Relaxed structures from a DFT study of interstitial H near the interface of pseudomorphic Si0.5Ge0.5 on Si(001)

They can include metastable forms and reference structures, such as a clean host or a free molecule. Learned potentials proposed many of the starting structures, and made any amorphous part.

A periodic cell (Ge60HSi180, charge +1), relaxed in r2SCAN:
241
Lattice="12.174 0 0 0 12.174 0 0 0 33.1968" pbc="T T T"
Ge 7.904 0.596 0.707
Si 11.584 1.818 0.691
Si 3.039 3.023 0.745
Si 6.669 4.266 0.688
Ge 10.34 5.472 0.683
Ge 1.828 6.671 0.731
Si 5.46 7.965 0.703
Ge 9.112 9.162 0.717
Ge 0.622 10.311 0.716
Si 4.263 11.572 0.74
Ge 0.021 0.022 2.123
Si 3.65 1.209 2.123
Ge 7.247 2.454 2.12
Ge 10.993 3.629 2.112
Si 2.411 4.818 2.123
Ge 6.071 6.11 2.065
Ge 9.782 7.318 2.141
Si 1.225 8.498 2.136
Si 4.889 9.763 2.108
Si 8.477 10.962 2.138
Si 1.86 0.616 3.522
Si 5.442 1.793 3.525
Ge 9.124 3.043 3.528
Si 0.623 4.26 3.528
Ge 4.227 5.478 3.507
Ge 7.896 6.731 3.534
Si 11.632 7.881 3.526
Ge 3.054 9.151 3.517
Si 6.679 10.364 3.518
Ge 10.315 11.558 3.516
Si 6.079 0 4.905
Ge 1.222 2.43 4.946
Ge 4.861 3.622 4.946
Si 0.022 6.067 4.893
Si 3.646 7.308 4.905
Si 7.285 8.565 4.901
Ge 10.991 9.704 4.91
Si 2.465 11.006 4.909
Ge 9.723 1.214 4.994
Ge 8.496 4.874 4.967
Si 7.849 0.619 6.328
Ge 10.392 5.48 6.347
Ge 1.843 6.663 6.311
Ge 5.473 7.906 6.289
Ge 9.121 9.092 6.322
Ge 0.644 10.422 6.333
Si 4.265 11.6 6.279
Si 11.574 1.818 6.373
Si 3.036 3.059 6.363
Si 6.686 4.222 6.352
Ge 3.659 1.22 7.74
Si 7.263 2.417 7.714
Si 10.992 3.629 7.722
Si 2.464 4.854 7.743
Ge 6.085 6.054 7.747
Ge 1.206 8.528 7.73
Ge 4.854 9.78 7.695
Ge 8.551 10.991 7.719
Si 0.009 0.042 7.78
Si 9.721 7.282 7.753
Si 5.485 1.868 9.14
Ge 9.13 3.019 9.071
Ge 0.63 4.243 9.149
Si 4.25 5.445 9.141
Si 7.923 6.696 9.115
Ge 6.702 10.371 9.141
Si 10.382 11.552 9.133
Si 1.822 0.625 9.152
Ge 11.53 7.908 9.169
Ge 3.038 9.156 9.169
Ge 9.741 1.187 10.539
Si 4.838 3.645 10.527
Ge 8.518 4.873 10.506
Si 0.041 6.084 10.548
Si 10.921 9.756 10.541
Si 2.409 11.003 10.523
Ge 6.112 0.065 10.564
Si 1.271 2.422 10.56
Ge 3.669 7.266 10.564
Ge 7.318 8.501 10.552
Si 3.056 3.053 11.948
Ge 6.671 4.224 11.942
Ge 10.376 5.5 11.925
Si 1.834 6.637 11.946
Si 9.13 9.185 11.942
Ge 0.593 10.369 11.918
Ge 4.22 11.609 11.937
Si 7.939 0.625 11.993
Ge 11.608 1.812 11.952
Si 5.497 7.885 11.951
Si 3.653 1.261 13.339
Ge 9.696 7.344 13.347
Ge 1.237 8.487 13.31
Ge 4.889 9.729 13.317
Si 8.566 10.985 13.335
Si 7.337 2.427 13.363
Ge 10.971 3.666 13.383
Si 2.441 4.854 13.351
Ge 6.063 6.081 13.395
Si 12.17 12.159 13.364
Ge 1.834 0.621 14.728
Si 9.11 3.087 14.745
Si 0.642 4.279 14.744
Ge 6.738 10.383 14.739
Si 10.367 11.563 14.728
Ge 5.484 1.837 14.761
Si 4.222 5.455 14.779
Si 7.911 6.667 14.774
Ge 11.566 7.936 14.762
Ge 3.073 9.078 14.773
Ge 9.762 1.246 16.111
Si 10.991 9.785 16.133
Ge 1.231 2.473 16.173
Si 4.868 3.674 16.164
Si 8.519 4.87 16.155
Ge 0.016 6.072 16.178
Si 3.658 7.252 16.18
Ge 7.308 8.504 16.166
Ge 2.456 10.952 16.178
Si 6.085 12.172 16.168
Si 7.897 0.669 17.494
Si 6.693 4.271 17.524
Si 10.325 5.461 17.546
Si 9.204 9.096 17.492
Si 11.569 1.847 17.56
Si 3.081 3.064 17.559
Si 1.85 6.695 17.571
Si 5.462 7.882 17.556
Si 0.599 10.355 17.554
Si 4.291 11.584 17.565
Si 8.828 11.066 18.682
Si 0.04 0.025 18.905
Si 3.667 1.232 18.917
Si 7.305 2.455 18.912
Si 10.948 3.657 18.923
Si 2.442 4.869 18.93
Si 6.079 6.072 18.92
Si 9.746 7.297 18.917
Si 1.19 8.517 18.91
Si 4.787 9.705 18.893
H 7.621 10.59 19.596
Si 1.847 0.624 20.284
Si 5.48 1.841 20.275
Si 9.125 3.053 20.281
Si 0.607 4.261 20.279
Si 4.26 5.473 20.294
Si 7.905 6.691 20.266
Si 11.56 7.896 20.284
Si 2.99 9.121 20.297
Si 10.419 11.599 20.306
Si 6.381 10.234 20.516
Si 9.725 1.232 21.648
Si 1.21 2.438 21.645
Si 8.516 4.875 21.646
Si 3.636 7.296 21.65
Si 10.948 9.725 21.639
Si 2.416 10.962 21.649
Si 6.044 0.047 21.699
Si 4.867 3.652 21.657
Si 12.17 6.078 21.65
Si 7.291 8.451 21.712
Si 7.915 0.6 23.021
Si 11.558 1.828 23.009
Si 3.033 3.044 23.01
Si 6.692 4.261 23.012
Si 10.342 5.477 23.008
Si 1.815 6.691 23.014
Si 5.44 7.885 23.048
Si 9.127 9.136 23.02
Si 0.591 10.349 23.012
Si 4.219 11.568 23.041
Si 12.158 0.002 24.373
Si 3.628 1.229 24.389
Si 7.3 2.434 24.373
Si 10.947 3.652 24.372
Si 2.426 4.867 24.375
Si 6.074 6.065 24.395
Si 9.735 7.3 24.373
Si 1.206 8.521 24.37
Si 4.856 9.737 24.384
Si 8.512 10.952 24.385
Si 1.805 0.612 25.74
Si 5.471 1.824 25.732
Si 9.125 3.039 25.735
Si 0.598 4.262 25.733
Si 4.245 5.465 25.745
Si 7.908 6.692 25.736
Si 11.557 7.914 25.736
Si 3.027 9.129 25.736
Si 6.684 10.343 25.739
Si 10.339 11.565 25.74
Si 9.731 1.217 27.101
Si 1.205 2.44 27.098
Si 4.863 3.643 27.101
Si 8.515 4.864 27.096
Si 12.165 6.088 27.096
Si 3.639 7.301 27.092
Si 7.296 8.516 27.096
Si 10.947 9.739 27.098
Si 2.424 10.959 27.092
Si 6.077 12.172 27.093
Si 5.466 7.905 28.448
Si 4.25 11.564 28.45
Si 7.901 0.607 28.454
Si 11.559 1.827 28.459
Si 3.035 3.041 28.457
Si 6.69 4.254 28.458
Si 10.34 5.475 28.456
Si 1.817 6.698 28.457
Si 9.119 9.131 28.457
Si 0.603 10.351 28.452
Si 0.004 0.003 29.816
Si 3.643 1.215 29.814
Si 7.293 2.427 29.821
Si 10.953 3.651 29.819
Si 2.433 4.872 29.814
Si 6.074 6.08 29.812
Si 9.724 7.301 29.814
Si 1.211 8.53 29.813
Si 4.861 9.733 29.8
Si 8.512 10.96 29.817
Si 1.83 0.604 31.186
Si 5.46 1.826 31.181
Si 9.125 3.036 31.173
Si 0.614 4.253 31.172
Si 4.254 5.478 31.184
Si 7.893 6.694 31.172
Si 11.555 7.917 31.161
Si 3.043 9.132 31.171
Si 6.678 10.347 31.165
Si 10.349 11.572 31.164
Si 9.761 1.22 32.533
Si 1.232 2.434 32.546
Si 8.482 4.854 32.519
Si 0.002 6.09 32.501
Si 3.664 7.318 32.535
Si 7.274 8.523 32.526
Si 10.95 9.745 32.512
Si 2.467 10.956 32.543
Si 6.052 12.163 32.528
Si 4.842 3.647 32.551

A periodic cell (Ge60HSi180, net moment 1 μB), relaxed in r2SCAN:
241
Lattice="12.174 0 0 0 12.174 0 0 0 33.1968" pbc="T T T"
Ge 7.911 0.598 0.702
Si 11.591 1.821 0.687
Si 3.046 3.025 0.742
Si 6.676 4.268 0.684
Ge 10.347 5.474 0.679
Ge 1.835 6.674 0.728
Si 5.467 7.967 0.7
Ge 9.119 9.165 0.712
Ge 0.629 10.314 0.711
Si 4.269 11.574 0.737
Ge 0.025 0.023 2.12
Si 3.653 1.21 2.121
Ge 7.252 2.454 2.118
Ge 10.996 3.631 2.109
Si 2.415 4.819 2.121
Ge 6.075 6.111 2.063
Ge 9.786 7.319 2.138
Si 1.229 8.5 2.133
Si 4.893 9.764 2.106
Si 8.482 10.964 2.134
Si 1.863 0.616 3.521
Si 5.445 1.794 3.524
Ge 9.127 3.044 3.528
Si 0.626 4.26 3.527
Ge 4.23 5.478 3.507
Ge 7.899 6.731 3.533
Si 11.635 7.883 3.525
Ge 3.057 9.151 3.516
Si 6.683 10.365 3.517
Ge 10.318 11.559 3.514
Si 6.08 0 4.905
Ge 1.222 2.43 4.947
Ge 4.861 3.621 4.947
Si 0.022 6.067 4.893
Si 3.646 7.307 4.906
Si 7.285 8.565 4.901
Ge 10.991 9.703 4.911
Si 2.465 11.006 4.909
Ge 9.723 1.214 4.994
Ge 8.495 4.875 4.968
Si 7.849 0.619 6.33
Ge 10.392 5.48 6.349
Ge 1.842 6.662 6.314
Ge 5.472 7.906 6.292
Ge 9.12 9.092 6.324
Ge 0.643 10.421 6.335
Si 4.265 11.599 6.281
Si 11.574 1.818 6.376
Si 3.035 3.058 6.366
Si 6.684 4.222 6.356
Ge 3.655 1.217 7.744
Si 7.261 2.416 7.717
Si 10.988 3.628 7.725
Si 2.46 4.852 7.747
Ge 1.201 8.525 7.736
Ge 4.85 9.779 7.7
Ge 8.547 10.99 7.723
Si 0.005 0.04 7.783
Ge 6.08 6.054 7.753
Si 9.718 7.282 7.757
Si 5.482 1.865 9.143
Ge 9.126 3.018 9.077
Si 4.243 5.445 9.148
Si 7.919 6.695 9.121
Ge 6.697 10.369 9.147
Si 10.378 11.55 9.138
Si 1.817 0.622 9.157
Ge 0.626 4.241 9.155
Ge 11.525 7.905 9.177
Ge 3.033 9.153 9.176
Ge 9.734 1.184 10.545
Si 4.833 3.642 10.531
Ge 8.513 4.872 10.513
Si 10.913 9.755 10.549
Si 2.4 10.999 10.531
Ge 6.104 0.062 10.57
Si 1.262 2.417 10.567
Si 0.033 6.08 10.556
Ge 3.658 7.265 10.576
Ge 7.311 8.499 10.56
Ge 6.665 4.223 11.948
Ge 10.37 5.494 11.937
Ge 0.583 10.366 11.93
Ge 4.212 11.603 11.944
Si 7.932 0.619 12
Ge 11.599 1.806 11.962
Si 3.05 3.049 11.95
Si 1.818 6.639 11.961
Si 5.488 7.885 11.961
Si 9.122 9.184 11.952
Si 3.642 1.257 13.343
Ge 1.213 8.486 13.333
Ge 4.882 9.727 13.332
Si 8.555 10.981 13.349
Si 7.329 2.423 13.366
Ge 10.957 3.657 13.397
Si 2.433 4.848 13.354
Ge 6.056 6.079 13.403
Ge 9.69 7.342 13.356
Si 12.152 12.152 13.379
Ge 1.821 0.617 14.732
Si 0.636 4.271 14.748
Ge 5.476 1.83 14.761
Si 9.099 3.065 14.762
Si 4.211 5.453 14.784
Si 7.905 6.665 14.779
Ge 11.537 7.949 14.796
Ge 3.058 9.078 14.783
Ge 6.728 10.379 14.759
Si 10.351 11.556 14.751
Ge 9.724 1.224 16.143
Si 6.08 0.007 16.181
Ge 1.215 2.464 16.183
Si 4.86 3.667 16.162
Si 8.515 4.864 16.152
Ge 0.013 6.066 16.176
Si 3.65 7.251 16.188
Ge 7.312 8.495 16.18
Si 10.932 9.783 16.187
Ge 2.431 10.951 16.188
Si 7.89 0.609 17.544
Si 6.688 4.264 17.518
Si 10.327 5.452 17.539
Si 11.55 1.827 17.568
Si 3.073 3.057 17.56
Si 1.84 6.697 17.575
Si 5.452 7.894 17.555
Si 9.14 9.137 17.573
Si 0.574 10.352 17.564
Si 4.277 11.576 17.557
Si 12.156 0.001 18.927
Si 3.656 1.223 18.918
Si 7.294 2.443 18.898
Si 10.941 3.648 18.92
Si 2.437 4.867 18.927
Si 6.07 6.067 18.904
Si 9.738 7.28 18.905
Si 1.195 8.523 18.92
Si 4.841 9.733 18.902
Si 8.496 10.968 18.914
Si 7.909 6.636 20.248
Si 1.822 0.613 20.273
Si 5.476 1.843 20.276
Si 9.12 3.03 20.275
Si 0.602 4.257 20.274
Si 4.258 5.477 20.285
Si 11.55 7.901 20.286
Si 3.025 9.139 20.274
Si 6.65 10.385 20.254
Si 10.328 11.557 20.287
H 8.69 8.997 20.614
Si 6.077 0.02 21.642
Si 9.736 1.213 21.642
Si 1.215 2.436 21.637
Si 4.871 3.659 21.647
Si 8.523 4.849 21.644
Si 0.01 6.084 21.641
Si 3.666 7.318 21.631
Si 7.426 8.558 21.552
Si 2.439 10.967 21.639
Si 10.958 9.736 21.655
Si 7.913 0.607 23.003
Si 11.564 1.827 23
Si 3.042 3.046 22.999
Si 6.699 4.258 23.008
Si 10.353 5.477 23
Si 1.84 6.701 22.999
Si 5.501 7.924 22.983
Si 0.618 10.355 22.998
Si 4.261 11.576 23.001
Si 9.164 9.138 23.06
Si 4.886 9.745 24.348
Si 0.003 0.004 24.362
Si 3.652 1.224 24.364
Si 7.308 2.432 24.367
Si 10.96 3.654 24.363
Si 2.442 4.874 24.36
Si 6.101 6.098 24.353
Si 9.752 7.291 24.384
Si 1.226 8.527 24.357
Si 8.523 10.969 24.385
Si 1.827 0.616 25.722
Si 5.48 1.828 25.723
Si 9.136 3.043 25.725
Si 0.614 4.268 25.722
Si 4.27 5.485 25.715
Si 7.918 6.692 25.732
Si 11.581 7.915 25.73
Si 3.056 9.132 25.711
Si 6.695 10.35 25.73
Si 10.356 11.573 25.732
Si 6.086 0.003 27.085
Si 9.746 1.223 27.094
Si 1.223 2.444 27.084
Si 4.878 3.657 27.08
Si 8.525 4.864 27.09
Si 0.01 6.09 27.091
Si 3.658 7.308 27.076
Si 7.308 8.522 27.085
Si 10.961 9.742 27.088
Si 2.443 10.96 27.073
Si 7.913 0.61 28.445
Si 11.576 1.833 28.449
Si 3.052 3.052 28.442
Si 10.353 5.479 28.447
Si 1.836 6.702 28.447
Si 5.48 7.909 28.44
Si 9.132 9.134 28.447
Si 0.62 10.354 28.438
Si 4.261 11.568 28.443
Si 6.7 4.256 28.45
Si 0.018 0.006 29.804
Si 3.654 1.222 29.802
Si 7.303 2.429 29.814
Si 10.965 3.655 29.811
Si 2.447 4.877 29.807
Si 6.085 6.083 29.805
Si 9.735 7.304 29.806
Si 1.224 8.534 29.803
Si 4.872 9.736 29.793
Si 8.523 10.962 29.808
Si 1.841 0.609 31.177
Si 5.469 1.828 31.174
Si 9.135 3.039 31.165
Si 0.625 4.258 31.165
Si 4.266 5.481 31.179
Si 7.904 6.697 31.166
Si 11.566 7.921 31.152
Si 3.053 9.135 31.165
Si 6.688 10.35 31.159
Si 10.361 11.575 31.155
Si 9.77 1.222 32.526
Si 1.239 2.437 32.54
Si 4.85 3.648 32.547
Si 8.49 4.856 32.513
Si 0.01 6.094 32.496
Si 3.671 7.32 32.53
Si 7.282 8.524 32.52
Si 10.959 9.748 32.505
Si 2.476 10.96 32.536
Si 6.059 12.165 32.522

A periodic cell (Ge60HSi180, net moment 1 μB), relaxed in r2SCAN:
241
Lattice="12.174 0 0 0 12.174 0 0 0 33.1968" pbc="T T T"
Ge 7.913 0.598 0.705
Si 11.594 1.821 0.69
Si 3.049 3.026 0.745
Si 6.678 4.267 0.686
Ge 10.349 5.474 0.682
Ge 1.838 6.674 0.732
Si 5.472 7.965 0.706
Ge 9.122 9.165 0.716
Ge 0.634 10.317 0.718
Si 4.273 11.575 0.74
Ge 0.027 0.025 2.125
Si 3.655 1.21 2.123
Ge 7.252 2.454 2.119
Ge 10.997 3.63 2.111
Si 2.417 4.819 2.124
Ge 6.078 6.109 2.067
Ge 9.787 7.318 2.141
Si 1.23 8.5 2.136
Si 4.895 9.764 2.109
Si 8.482 10.963 2.137
Si 1.865 0.617 3.524
Si 5.446 1.793 3.526
Ge 9.127 3.043 3.529
Si 0.627 4.26 3.529
Ge 4.231 5.477 3.509
Ge 7.901 6.729 3.536
Si 11.636 7.881 3.526
Ge 3.058 9.151 3.518
Si 6.683 10.364 3.519
Ge 10.319 11.558 3.515
Ge 1.222 2.429 4.948
Ge 4.861 3.619 4.948
Si 0.022 6.066 4.894
Si 3.646 7.306 4.907
Si 7.284 8.563 4.902
Ge 10.99 9.701 4.911
Si 2.464 11.004 4.91
Si 6.079 12.172 4.906
Ge 9.722 1.212 4.995
Ge 8.495 4.872 4.969
Si 7.847 0.616 6.329
Ge 10.391 5.477 6.349
Ge 1.842 6.66 6.314
Ge 5.471 7.904 6.292
Ge 9.119 9.09 6.324
Ge 0.642 10.417 6.334
Si 4.264 11.597 6.28
Si 11.573 1.815 6.375
Si 3.034 3.055 6.366
Si 6.683 4.22 6.355
Ge 3.652 1.214 7.743
Si 7.258 2.413 7.716
Si 10.986 3.625 7.723
Si 2.458 4.849 7.746
Ge 6.077 6.051 7.75
Ge 1.199 8.523 7.734
Ge 4.848 9.777 7.699
Ge 8.544 10.987 7.721
Si 0.002 0.036 7.78
Si 9.715 7.278 7.754
Si 5.479 1.862 9.141
Ge 9.123 3.014 9.074
Si 4.24 5.442 9.146
Si 7.914 6.693 9.117
Ge 6.695 10.367 9.145
Si 10.374 11.547 9.135
Si 1.814 0.616 9.153
Ge 0.623 4.237 9.151
Ge 11.521 7.901 9.173
Ge 3.03 9.15 9.173
Ge 9.729 1.18 10.542
Si 4.827 3.638 10.528
Ge 8.505 4.869 10.506
Si 10.908 9.75 10.544
Si 2.396 10.995 10.528
Ge 6.1 0.059 10.568
Si 1.256 2.411 10.561
Si 0.027 6.074 10.552
Ge 3.654 7.261 10.572
Ge 7.306 8.495 10.556
Si 3.042 3.041 11.943
Ge 6.66 4.218 11.943
Ge 10.36 5.491 11.929
Si 9.117 9.18 11.947
Ge 0.577 10.362 11.923
Ge 4.208 11.6 11.941
Si 7.927 0.616 11.998
Ge 11.593 1.803 11.957
Si 1.813 6.634 11.953
Si 5.484 7.88 11.956
Si 3.637 1.254 13.341
Si 2.42 4.838 13.343
Ge 9.683 7.337 13.35
Ge 1.206 8.48 13.324
Ge 4.877 9.722 13.326
Si 8.55 10.976 13.344
Si 7.322 2.42 13.364
Ge 10.94 3.653 13.387
Ge 6.05 6.074 13.396
Si 12.146 12.149 13.371
Ge 1.813 0.613 14.725
Si 0.615 4.273 14.734
Si 10.346 11.554 14.743
Ge 5.47 1.827 14.76
Si 9.089 3.059 14.763
Si 4.201 5.437 14.766
Si 7.899 6.66 14.774
Ge 11.531 7.943 14.788
Ge 3.05 9.071 14.772
Ge 6.723 10.373 14.752
Ge 9.712 1.214 16.143
Ge 1.188 2.466 16.158
Si 4.851 3.665 16.158
Si 8.504 4.86 16.152
Ge 12.171 6.063 16.176
Si 3.634 7.23 16.16
Ge 7.304 8.488 16.174
Si 10.932 9.782 16.174
Ge 2.426 10.945 16.177
Si 6.069 12.171 16.173
Si 7.875 0.596 17.544
Si 3.041 3.061 17.527
Si 6.68 4.262 17.523
Si 10.31 5.454 17.546
Si 5.433 7.861 17.522
Si 4.271 11.561 17.549
Si 11.538 1.829 17.56
Si 1.834 6.689 17.564
Si 9.142 9.138 17.557
Si 0.569 10.351 17.557
Si 12.15 0.005 18.916
Si 3.616 1.226 18.873
Si 7.293 2.433 18.894
Si 10.935 3.648 18.921
Si 2.435 4.864 18.92
Si 6.08 6.074 18.91
Si 9.736 7.298 18.904
Si 1.198 8.518 18.906
Si 4.831 9.692 18.867
Si 8.503 10.959 18.91
Si 5.423 1.867 20.212
Si 6.661 10.271 20.207
Si 1.814 0.611 20.267
Si 9.109 3.044 20.279
Si 0.603 4.258 20.272
Si 4.261 5.471 20.282
Si 7.907 6.696 20.267
Si 11.556 7.9 20.273
Si 3.023 9.125 20.267
Si 10.327 11.561 20.281
Si 5.749 12.059 21.373
Si 9.814 1.246 21.635
Si 1.246 2.445 21.633
Si 4.881 3.654 21.65
Si 8.528 4.878 21.637
Si 0.003 6.083 21.64
Si 3.644 7.302 21.631
Si 7.29 8.513 21.642
Si 10.933 9.728 21.632
Si 2.382 10.942 21.626
H 7.007 0.287 22.314
Si 11.612 1.845 23.009
Si 3.059 3.052 23.001
Si 6.711 4.267 23.001
Si 10.354 5.481 23.004
Si 1.826 6.695 23.001
Si 5.468 7.906 22.998
Si 9.121 9.125 22.997
Si 0.573 10.338 23
Si 4.179 11.539 23.002
Si 8.251 0.718 23.265
Si 0.008 0.001 24.365
Si 3.662 1.225 24.357
Si 7.333 2.499 24.431
Si 10.969 3.662 24.369
Si 2.443 4.874 24.365
Si 6.093 6.089 24.366
Si 9.744 7.307 24.366
Si 1.217 8.523 24.36
Si 4.876 9.737 24.356
Si 8.58 10.917 24.432
Si 1.839 0.612 25.722
Si 5.486 1.823 25.727
Si 0.62 4.271 25.729
Si 4.269 5.478 25.726
Si 7.921 6.699 25.729
Si 11.572 7.917 25.731
Si 3.049 9.134 25.718
Si 6.696 10.352 25.728
Si 9.165 3.076 25.768
Si 10.391 11.559 25.769
Si 6.098 0.003 27.09
Si 9.754 1.223 27.104
Si 1.228 2.441 27.085
Si 4.88 3.652 27.087
Si 8.542 4.894 27.119
Si 0.009 6.096 27.095
Si 3.658 7.308 27.081
Si 7.313 8.525 27.087
Si 10.988 9.732 27.12
Si 2.448 10.96 27.082
Si 3.054 3.048 28.447
Si 5.484 7.91 28.441
Si 4.269 11.568 28.445
Si 7.921 0.613 28.454
Si 11.583 1.832 28.457
Si 6.706 4.26 28.454
Si 10.366 5.495 28.471
Si 1.838 6.705 28.452
Si 9.138 9.136 28.455
Si 0.639 10.351 28.462
Si 0.024 0.006 29.814
Si 3.659 1.22 29.807
Si 7.307 2.432 29.818
Si 10.971 3.656 29.817
Si 2.449 4.877 29.808
Si 6.087 6.085 29.808
Si 9.743 7.315 29.822
Si 1.238 8.531 29.82
Si 4.878 9.736 29.798
Si 8.529 10.964 29.814
Si 1.847 0.609 31.184
Si 5.473 1.829 31.177
Si 9.139 3.04 31.169
Si 0.63 4.259 31.17
Si 4.268 5.482 31.182
Si 7.907 6.698 31.17
Si 11.574 7.928 31.166
Si 3.065 9.134 31.176
Si 6.693 10.35 31.163
Si 10.365 11.576 31.161
Si 9.772 1.223 32.53
Si 1.243 2.438 32.545
Si 4.852 3.649 32.548
Si 8.492 4.857 32.516
Si 0.013 6.095 32.501
Si 3.678 7.318 32.538
Si 7.285 8.525 32.525
Si 10.964 9.753 32.516
Si 2.48 10.96 32.542
Si 6.062 12.166 32.525
